Relaxed surfaces of Zr2InN (P63/mmc)

Miller indices refer to the conventional cell with roughly a = 3.3 Å, c = 14.9 Å. A slab's termination, or an adsorbate's site, needn't be the most stable one. Unless it was free, the lattice is the bulk crystal's, which may come from another functional.

A (10-10) slab with H added as an adsorbate (HIn12N12Zr24), relaxed in r2SCAN with the first 26 atoms held:
49
Lattice="6.5793 0 0 0 14.9155 0 0 0 24.4964" pbc="T T F"
In 1.645 3.729 6.35
In 4.934 3.729 6.35
Zr 0 1.295 7.383
Zr 3.29 1.295 7.383
Zr 0 6.163 7.383
Zr 3.29 6.163 7.383
N 1.645 0.006 8.093
N 4.934 0.006 8.093
N 1.645 7.452 8.093
N 4.934 7.452 8.093
Zr 0 8.603 9.102
Zr 3.29 8.603 9.102
Zr 0 13.77 9.102
Zr 3.29 13.77 9.102
In 0 3.729 9.232
In 3.29 3.729 9.232
In 1.645 11.187 9.843
In 4.934 11.187 9.843
Zr 1.645 1.291 10.079
Zr 4.934 1.291 10.079
Zr 1.645 6.166 10.079
Zr 4.934 6.166 10.079
N 0 0 10.998
N 3.29 0 10.998
N 0 7.458 10.998
N 3.29 7.458 10.998
Zr 1.645 8.743 11.914
Zr 4.935 8.745 11.927
Zr 1.645 13.632 11.92
Zr 4.935 13.625 11.922
In 4.935 3.726 12.141
In 1.645 3.729 12.153
In 0.001 11.178 12.758
In 3.289 11.178 12.758
Zr 0.001 1.153 12.897
Zr 3.289 1.153 12.897
Zr 3.293 6.306 12.894
Zr 6.577 6.306 12.894
N 1.645 0.007 13.903
N 4.935 0.019 13.901
N 1.645 7.421 13.864
N 4.935 7.455 13.891
Zr 0.022 8.727 14.629
Zr 3.268 8.727 14.629
Zr 3.314 13.64 14.611
Zr 6.555 13.64 14.611
In 1.645 11.353 15.587
In 4.935 11.173 15.663
H 1.645 9.252 15.881
